Relaxed structures: amorphous Ge50Sb13Sn6S31

A learned potential made each cell by melting and quenching, and DFT then relaxed it at 0 K.

A cell of the glass, with its volume free (Ge48S30Sb12Sn6), relaxed in r2SCAN+rVV10:
96
Lattice="13.371 0 0 0 13.371 0 0 0 13.371" pbc="T T T"
Ge 10.43 0.196 0.106
Sn 9.724 6.11 0.116
Ge 3.019 2.156 0.178
S 11.51 4.163 0.166
Ge 12.323 1.922 0.461
S 8.654 1.662 0.611
S 6.238 7.109 0.649
S 12.081 7.516 0.918
S 9.173 9.73 0.939
Sb 4.522 11.177 1.075
S 0.855 12.59 1.051
S 3.449 4.133 1.208
Ge 13.294 5.415 1.247
Ge 10.954 11.236 1.418
Ge 2.959 13.319 1.43
Ge 6.584 4.437 2.342
S 8.804 5.629 2.62
Ge 7.513 7.67 2.615
Sn 4.005 8.21 2.616
S 5.987 13.236 2.677
Ge 11.816 8.882 2.797
Ge 12.68 1.954 2.976
Sb 1.117 9.347 3.217
S 9.919 12.469 3.242
S 10.665 2.906 3.332
Ge 6.893 11.071 3.537
Ge 3.912 0.223 3.685
S 0.736 3.565 3.772
S 5.699 6.22 3.793
S 2.039 7.125 3.923
Sn 7.989 1.087 3.981
Ge 3.982 2.709 4.021
S 6.369 3.115 4.389
Sb 0.125 13.16 4.448
S 5.018 9.87 4.514
Ge 10.906 7.335 4.855
Ge 3.624 11.55 5.187
Ge 10.968 12.699 5.246
S 9.307 9.039 5.277
Ge 10.727 3.324 5.527
Ge 9.335 5.411 5.596
S 7.182 12.351 5.585
Ge 6.828 5.988 5.852
Sb 1.361 10.367 5.912
Sb 13.315 3.821 6.068
Ge 3.164 2.212 6.308
Ge 2 7.623 6.45
Ge 0.854 1.316 6.565
Ge 7.215 8.388 6.605
Ge 10.25 10.696 6.555
S 12.326 7.569 6.741
Sb 9.691 1.228 6.826
Ge 5.269 12.28 6.858
S 3.108 4.373 7.115
S 4.253 8.012 7.309
Ge 5.319 4.637 7.462
S 6.311 2.61 7.84
Ge 4.638 1.085 7.897
Ge 11.825 9.462 7.916
S 9.587 5.55 7.973
Sb 8.582 11.881 8.327
Sb 6.211 10.422 8.501
Ge 0.279 0.039 8.642
Ge 8.473 7.456 8.649
Sn 12.176 5.455 8.773
Sb 0.527 10.758 8.985
Ge 11.376 0.869 9.087
S 1.405 7.325 9.254
Ge 3.628 7.593 9.429
Sn 8.801 3.078 9.55
Ge 5.123 5.64 9.698
Ge 10.323 8.728 9.686
S 11.386 2.873 10.145
Ge 4.032 0.466 10.21
S 8.009 0.767 10.52
Ge 7.247 6.485 10.582
Ge 9.39 10.813 10.617
Ge 5.109 11.627 10.583
Ge 1.637 0.306 10.739
S 11.384 6.972 10.765
S 4.091 4.068 11.004
Ge 4.352 9.292 11.118
Ge 10.726 12.856 11.101
S 8.106 4.643 11.573
Sn 0.378 7.927 11.63
Sb 12.418 10.824 11.633
Ge 4.871 2.03 11.942
Sb 0.866 2.503 12.004
Ge 6.502 8.303 12.109
Ge 1.353 11.781 12.32
S 1.051 5.578 12.42
Ge 7.092 0.979 12.522
Ge 7.958 10.264 12.504
Ge 6.286 12.019 12.684
Ge 3.424 5.676 12.83
Sb 2.613 9.529 13.079

A cell of the glass, with its volume free (Ge51S31Sb14Sn6), relaxed in r2SCAN+rVV10:
102
Lattice="13.698 0 0 0 13.698 0 0 0 13.698" pbc="T T T"
Sn 2.777 6.393 0.068
Ge 13.378 11.829 0.141
S 1.902 3.556 0.195
S 11.34 7.349 0.219
S 13.61 0.45 0.468
S 2.33 9.024 0.586
Ge 7.672 11.486 0.689
Ge 4.53 9.249 1.27
Ge 5.847 7.146 1.538
Ge 10.076 11.874 1.472
S 9.606 0.379 1.741
Ge 12.622 4.8 1.884
Ge 10.408 3.688 2.125
Ge 3.192 12.698 2.064
Sb 8.197 8.542 2.236
S 13.495 10.865 2.232
Sn 6.134 0.928 2.475
S 3.689 1.153 2.538
Ge 13.48 0.879 2.703
Sb 5.459 4.873 2.94
Ge 6.596 12.061 2.85
Ge 11.063 1.468 3.085
Ge 0.531 3.294 3.052
Sb 12.502 7.171 3.063
Ge 1.023 12.457 3.172
S 2.057 6.645 3.28
Ge 2.739 4.484 3.533
Sb 4.403 10.761 3.487
Ge 9.859 6.894 3.641
S 9.179 4.751 3.681
Sb 10.154 10.645 3.788
S 6.984 2.172 4.419
Ge 8.109 12.056 4.745
S 13.11 3.601 5.101
Ge 5.234 6.484 5.091
Ge 3.042 7.915 5.056
S 6.735 8.21 5.054
S 10.544 1.308 5.291
Ge 8.396 0.717 5.411
Ge 13.069 5.934 5.405
Ge 1.409 12.125 5.595
S 13.219 9.232 5.677
S 2.695 0.276 5.817
S 2.762 4.205 5.903
Ge 11.717 10.877 5.892
Ge 9.74 7.264 6.141
Ge 1.695 6.235 6.364
S 13.087 12.835 6.429
Ge 0.978 2.516 6.634
S 6.171 5.009 6.603
Sb 4.771 12.996 6.659
Ge 5.596 9.248 6.845
Ge 7.662 10.811 6.831
S 11.454 5.971 6.989
S 2.336 10.638 6.965
Ge 9.849 9.642 7.067
Ge 7.941 6.07 7.454
Ge 7.879 1.075 7.819
Sb 5.328 1.792 7.991
Sn 0.489 9.136 8.045
Sn 12.01 1.881 8.149
S 8.13 12.549 8.516
S 1.613 6.205 8.646
S 6.632 7.678 8.592
Ge 1.104 3.97 8.836
Sn 13.403 11.951 8.867
Ge 3.717 12.362 9.05
Ge 9.55 2.333 9.157
Ge 8.632 4.623 9.369
Sn 4.492 5.449 9.48
Sb 10.183 9.924 9.687
S 4.139 10.197 9.686
S 1.708 13.169 9.683
S 11.833 13.593 9.771
S 12.767 3.826 9.901
Sb 11.821 7.564 10.036
Ge 5.013 0.361 10.221
Ge 7.771 8.879 10.207
S 2.772 3.45 10.312
S 6.655 3.947 10.455
Ge 6.978 12.682 10.554
Ge 6.028 10.463 10.889
Ge 9.943 5.894 11.012
S 4.399 6.923 11.659
Sb 10.091 1.579 11.765
Ge 12.944 2.313 11.754
Ge 8.292 7.397 12.002
Ge 1.918 2.094 12.081
S 0.592 6.343 12.302
Sb 1.763 10.695 12.416
Ge 4.134 0.939 12.452
Ge 12.894 8.318 12.474
Ge 8.504 13.065 12.478
Sb 10.887 11.16 12.727
Ge 6.983 4.078 12.769
Ge 6.24 6.443 12.926
Sb 9.693 4.097 13.079
Ge 13.506 4.376 13.297
Ge 5.571 10.754 13.293
Ge 3.677 12.361 13.35
Sb 6.583 1.462 13.361
Ge 9.565 8.773 13.621

A cell of the glass, with its volume free (Ge49S31Sb12Sn6), relaxed in r2SCAN+rVV10:
98
Lattice="13.4078 0 0 0 13.4078 0 0 0 13.4078" pbc="T T T"
Sb 7.076 4.929 0.287
Ge 9.466 0.367 0.393
Ge 11.811 8.336 0.523
Ge 6.282 9.257 0.591
Ge 8.636 10.058 0.802
Ge 5.547 2.763 1.017
Sn 0.007 3.682 0.951
Sb 2.613 7.009 1.046
S 3.191 9.798 0.958
Ge 3.893 12.932 0.956
S 1.129 1.34 1.067
S 10.265 2.5 1.076
Sb 13.243 11.813 1.12
Ge 9.41 6.394 1.575
Ge 5.787 11.526 1.799
S 11.868 6.499 1.864
S 11.585 10.079 1.895
Sb 5.395 7.179 2.101
Ge 7.762 13.052 2.13
S 2.12 4.737 2.261
Ge 1.564 10.274 2.475
Ge 2.725 1.01 2.635
S 6.863 1.755 2.692
Ge 3.786 3.265 2.668
Ge 8.428 3.827 2.971
Ge 1.101 7.916 3.096
S 11.176 13.044 3.143
S 8.722 7.945 3.182
Ge 12.802 3.083 3.693
Sn 11.88 8.176 4.078
Ge 4.861 11.024 4.069
Ge 9.128 12.915 4.21
Ge 4.917 8.565 4.267
Ge 12.639 0.748 4.512
Ge 10.502 3.597 4.577
Ge 2.459 11.25 4.578
Ge 1.625 0.093 4.662
Ge 4.783 4.052 4.766
Ge 2.717 7.716 4.916
Ge 7.189 4.579 5.015
S 9.386 10.947 5.277
Sb 8.578 6.819 5.386
Ge 9.697 1.478 5.592
Sb 1.077 3.817 5.746
Ge 3.119 5.489 5.823
S 6.065 12.102 5.808
S 4.797 2.054 5.87
S 12.412 6.053 6.077
Ge 6.481 8.304 6.079
Ge 2.599 1.687 6.205
Ge 2.046 9.547 6.347
S 11.558 0.48 6.501
Ge 7.572 10.475 6.567
S 13.215 9.336 6.706
Ge 11.11 4.337 6.933
S 8.508 1.994 7.486
Ge 7.512 4.105 7.463
S 10.018 8.86 7.462
Ge 13.084 7.331 7.853
Sn 4.497 12.276 7.947
Sb 13.046 2.655 8.125
Ge 3.819 5.829 8.149
Ge 5.174 7.939 8.133
S 0.59 12.457 8.294
Ge 9.512 5.164 8.655
Sb 3.287 9.816 8.711
Sb 2.373 0.782 8.763
Ge 5.503 4.214 9.071
Ge 7.974 10.62 9.057
Sn 10.736 10.694 9.155
Sb 10.836 7.495 9.372
Ge 0.333 10.517 9.47
Sb 1.696 6.756 9.553
S 4.811 2.194 9.66
S 6.358 12.265 9.662
Sn 7.339 1.273 9.899
Ge 6.615 8.715 9.976
S 9.987 13.363 10.041
Ge 11.509 1.645 10.132
Ge 0.437 4.438 10.088
Ge 10.296 3.774 10.62
S 7.822 6.885 10.582
Ge 6.14 5.474 11.189
S 11.977 5.174 11.266
S 1.912 3.747 11.643
S 4.36 6.811 11.706
Ge 5.005 9.033 11.83
Sn 1.81 1.209 11.887
S 12.594 1.192 12.012
Ge 0.356 10.777 12.07
Ge 10.484 12.1 12.106
S 8.321 11.236 12.227
Sb 3.085 11.25 12.272
S 0.011 8.479 12.415
S 7.838 1.449 12.551
Ge 9.033 3.382 12.756
S 4.677 1.219 13.022
S 9.707 8.037 13.175

A cell of the glass, with its volume free (Ge51S31Sb14Sn6), relaxed in r2SCAN+rVV10:
102
Lattice="13.5994 0 0 0 13.5994 0 0 0 13.5994" pbc="T T T"
Ge 12.318 11.232 0.346
Ge 11.561 13.562 0.374
Ge 8.108 2.012 0.489
Ge 3.974 4.513 0.506
Sb 5.645 0.944 0.634
S 12.899 7.081 0.564
Ge 7.745 4.679 0.666
Ge 8.763 9.472 0.656
Ge 3.269 6.828 0.786
Sb 0.256 3.193 0.947
Ge 10.053 5.606 0.947
S 6.977 8.041 0.912
S 1.901 9.866 1.547
Ge 8.412 11.788 1.47
S 1.613 13.33 1.987
S 10.159 8.659 2.309
S 4.795 10.713 2.255
Ge 11.727 10.309 2.617
Ge 9.236 2.158 2.692
Sb 4.328 3.069 2.708
Sn 0.076 8.303 2.661
Ge 1.825 1.892 2.8
S 6.931 4.999 2.774
Sb 11.549 0.852 2.901
S 2.446 7.023 2.948
Sn 6.323 12.594 2.853
Ge 10.209 12.162 3.077
Sn 5.546 8.31 3.258
Ge 2.854 11.612 3.389
Sb 9.345 4.683 3.523
S 4.315 0.079 3.959
S 7.66 1.18 4.007
Ge 3.067 5.157 4.274
Ge 12.239 4.409 4.488
S 11.986 6.737 4.492
Ge 9.424 7.662 4.906
Ge 12.851 10.915 5.005
S 7.221 9.146 5.05
Ge 1.342 0.99 5.169
Ge 7.223 11.413 5.181
S 9.521 11.944 5.262
S 0.78 9.285 5.362
Ge 0.875 4.716 5.562
S 4.248 6.517 5.744
Ge 12.722 13.439 5.741
Ge 7.751 2.505 5.942
Ge 3.507 0.024 6.1
S 4.812 3.108 6.289
Sb 10.712 9.772 6.321
Ge 12.844 7.807 6.429
S 10.054 2.036 6.494
Sb 3.569 11.053 6.644
S 1.284 2.741 6.695
Ge 10.983 4.148 6.717
Ge 9.508 6.173 7.051
Ge 5.066 5.086 7.347
S 0.542 6.117 7.336
S 7.13 0.681 7.613
Ge 7.224 11.94 7.615
Ge 4.724 1.385 7.862
Ge 7.336 5.627 8.047
S 13.389 13.135 8.027
Sn 2.809 8.211 8.062
S 5.489 8.865 8.265
Ge 9.329 10.8 8.514
Ge 5.169 11.165 8.747
Ge 1.447 11.408 8.654
S 10.556 7.12 8.834
Ge 9.666 1.871 8.909
S 11.643 3.445 8.916
Sn 0.387 1.857 9.109
Ge 7.813 3.643 9.429
Sb 3.544 5.594 9.558
Ge 6.81 7.512 9.585
Sb 10.6 12.505 10.106
S 2.475 13.025 10.068
Sb 3.377 2.772 10.249
Ge 8.478 9.175 10.263
S 12.983 9.539 10.343
S 3.001 9.297 10.502
Sn 11.383 5.571 10.665
Ge 5.997 2.762 10.975
Ge 4.324 11.855 11.044
S 8.884 4.718 11.201
Ge 8.171 12.755 11.29
Ge 5.365 6.593 11.352
Ge 5.928 0.319 11.549
S 1.194 5.47 11.548
S 7.195 10.658 11.514
Ge 1.133 9.241 11.711
Ge 11.419 10.462 11.765
Ge 9.695 2.657 12.066
Sb 10.008 8.279 12.207
Sb 13.324 1.254 12.512
Ge 5.917 4.587 12.645
Ge 2.173 3.695 12.672
Ge 1.199 7.15 13.035
Sb 4.873 8.651 13.084
Sb 2.188 13.417 13.085
Ge 1.059 11 13.405
Ge 9.158 13.417 13.448
S 11.098 3.769 13.518

A cell of the glass, with its volume free (Ge49S31Sb12Sn6), relaxed in r2SCAN+rVV10:
98
Lattice="13.3995 0 0 0 13.3995 0 0 0 13.3995" pbc="T T T"
Ge 1.309 4.635 -0.001
Ge 3.157 1.249 0.068
S 2.828 12.408 0.195
Sb 12.08 12.031 0.347
Ge 12.349 1.345 0.535
Ge 11.243 6.577 0.603
S 10.967 8.817 0.567
Ge 8.808 9.469 0.788
Ge 1.191 2.404 0.972
Ge 7.407 7.438 1.15
Ge 0.215 6.471 1.185
S 4.961 1.633 1.254
Ge 8 13.213 1.692
Sb 4.973 8.304 1.916
S 10.326 5.247 2.122
Ge 5.409 12.907 2.173
Ge 9.005 2.023 2.514
Ge 9.073 11.169 2.589
S 11.592 1.577 2.681
S 1.29 10.202 2.655
Ge 0.04 12.25 2.734
S 5.066 4.27 2.92
Ge 8.336 6.014 2.918
S 1.649 2.327 3.176
Ge 7.283 3.83 3.442
S 5.73 9.964 3.568
Ge 4.558 6.292 3.717
Ge 0.49 6.545 3.656
Ge 11.298 11.374 3.755
S 11.074 7.828 3.981
Ge 13.035 2.653 4.146
Sn 3.2 11.61 4.178
S 5.814 0.572 4.279
S 2.479 5.579 4.437
Ge 0.745 8.92 4.431
Ge 7.899 10.02 4.371
Ge 8.903 7.724 4.624
S 8.898 0.802 4.836
Ge 12.27 4.956 4.908
S 10.052 4.336 5.052
Ge 11.908 9.502 5.285
Sn 4.533 2.723 5.418
Ge 10.701 13.013 5.449
S 2.703 9.325 5.521
S 6.923 3.774 5.737
S 5.43 7.007 5.725
Ge 12.833 0.902 5.864
Ge 5.309 12.531 6.057
Ge 1.513 12.96 6.056
Ge 7.603 11.308 6.56
Sn 9.118 2.595 6.693
Ge 3.131 6.513 6.851
Ge 9.072 7.679 7.058
S 9.775 11.996 7.268
Sb 12.914 5.957 7.358
Ge 11.443 8.274 7.403
S 0.302 11.521 7.39
S 5.076 0.937 7.548
Sb 2.414 1.567 7.693
Ge 6.11 5.693 7.683
S 4.143 4.543 7.783
S 13.014 1.837 7.943
Sn 1.891 9.557 8.024
Ge 7.602 9.348 8.124
Ge 11.181 3.988 8.295
S 4.019 10.992 8.305
Sb 8.798 5.531 8.498
Sb 5.26 8.076 8.731
Sn 12.173 12.85 9.111
Sn 7.481 0.915 9.234
Sb 11.658 9.668 9.695
Sb 1.549 6.502 9.831
S 7.178 3.279 9.921
Ge 2.775 0.489 10.107
Ge 9.021 9.334 10.171
Ge 3.77 11.582 10.449
Ge 11.631 3.99 10.753
Ge 8.89 6.954 10.774
Sb 0.879 3.909 10.858
S 1.768 10.508 10.867
S 0.627 0.386 10.982
Ge 12.885 7.712 11.089
S 9.967 0.491 11.187
S 3.686 2.08 11.413
Ge 5.189 8.052 11.411
Ge 11.039 6.165 11.622
S 6.458 0.379 11.677
Ge 2.943 7.176 12.042
Ge 8.107 10.569 12.06
Ge 6.574 2.848 12.155
Ge 10.638 2.36 12.322
Sb 6.846 6.151 12.267
Sb 5.44 10.552 12.406
Ge 0.945 12.008 12.388
Ge 8.368 12.955 12.602
Sb 0.981 8.598 13.221
S 8.764 3.065 13.322
S 3.451 5.374 13.347

A cell of the glass, with its volume free (Ge51S31Sb14Sn6), relaxed in r2SCAN+rVV10:
102
Lattice="13.6699 0 0 0 13.6699 0 0 0 13.6699" pbc="T T T"
S 6.722 3.698 0.183
S 5.56 12.236 0.527
Ge 0.601 1.079 0.616
S 0.482 3.4 0.779
Ge 8.61 2.761 0.953
S 0.719 10.822 1.289
Ge 12.386 12.129 1.542
S 6.502 6.451 1.742
Sb 3.49 12.924 1.69
S 8.021 9.762 1.828
Sn 3.854 6.086 1.981
S 4.368 8.947 2.009
S 9.484 4.514 2.141
S 3.837 3.126 2.208
Ge 10.89 8.112 2.199
Ge 6.907 11.676 2.223
S 13.194 7.385 2.327
S 8.604 13.068 2.479
Ge 6.445 8.457 2.801
Ge 4.911 1.285 2.919
Ge 7.639 1.436 2.851
S 11.247 10.36 2.885
S 11.998 1.879 3.064
Sn 1.176 2.641 3.142
Ge 3.7 10.668 3.413
Sn 6.981 4.559 3.498
Sn 0.029 9.776 3.612
Ge 10.545 3.365 3.851
Sb 0.131 5.543 3.908
S 0.423 12.788 4.062
S 5.812 11.385 4.15
Ge 10.189 7.154 4.569
Sn 11.547 13.387 4.592
S 8.845 2.112 4.726
Sb 4.015 5.677 4.96
Ge 11.53 5.181 5.247
Ge 6.798 8.374 5.208
Ge 2.58 9.182 5.249
Sb 3.936 1.086 5.446
Sb 7.994 6.098 5.698
Ge 1.618 6.828 5.784
Ge 1.67 13.262 5.833
Ge 4.607 8.012 6.122
Sb 8.173 12.546 6.21
Ge 10.229 8.678 6.516
S 12.147 9.885 6.458
S 0.498 3.141 6.644
Ge 4.24 3.558 6.639
Ge 8.019 9.912 6.653
S 6.494 3.177 6.837
Ge 2.371 11.103 6.849
Ge 5.563 13.256 6.982
S 11.872 0.332 7.074
Ge 0.294 0.991 7.291
S 4.601 11.215 7.256
Ge 12.352 4.446 7.555
Sb 10.234 6.762 8.456
Ge 2.98 4.246 8.638
Ge 4.774 7.989 8.558
Ge 12.554 10.21 8.637
Sb 0.855 6.166 8.722
Ge 6.8 9.424 8.783
Ge 8.916 12.705 8.768
Ge 6.922 2.44 8.962
Ge 1.296 10.573 8.992
Ge 5.173 0.742 9.128
Ge 11.137 2.961 9.24
Ge 2.397 8.342 9.392
Ge 9.191 1.372 9.479
Ge 1.066 0.884 9.596
Ge 4.829 5.655 9.551
Ge 3.167 2.052 9.753
Ge 10.902 11.623 9.798
Sb 12.384 7.891 9.92
Ge 8.495 8.119 9.959
Ge 7.085 11.552 10.065
S 6.601 4.287 10.274
Ge 13.231 2.568 10.551
S 5.365 12.864 10.735
Ge 0.331 4.887 11.136
Ge 9.801 9.821 11.148
Sb 1.32 12.266 11.069
Sb 9.89 4.43 11.178
Ge 12.307 12.783 11.49
S 8.945 0.649 11.634
S 4.707 9.697 11.622
Ge 3.193 8.097 11.673
S 4.292 6.085 11.759
S 7.691 7.128 11.753
Ge 6.229 2.455 11.999
Ge 3.665 2.602 12.1
S 7.939 10.847 12.121
Ge 12.455 1.337 12.519
Ge 10.133 2.241 12.715
Sn 0.237 9.733 12.713
Sb 11.33 8.221 12.836
Sb 11.968 5.388 12.879
Ge 6.53 8.876 12.907
Sb 2.275 4.686 13.016
S 2.663 0.814 13.113
S 11.406 11.568 13.189
S 1.879 7.922 13.444
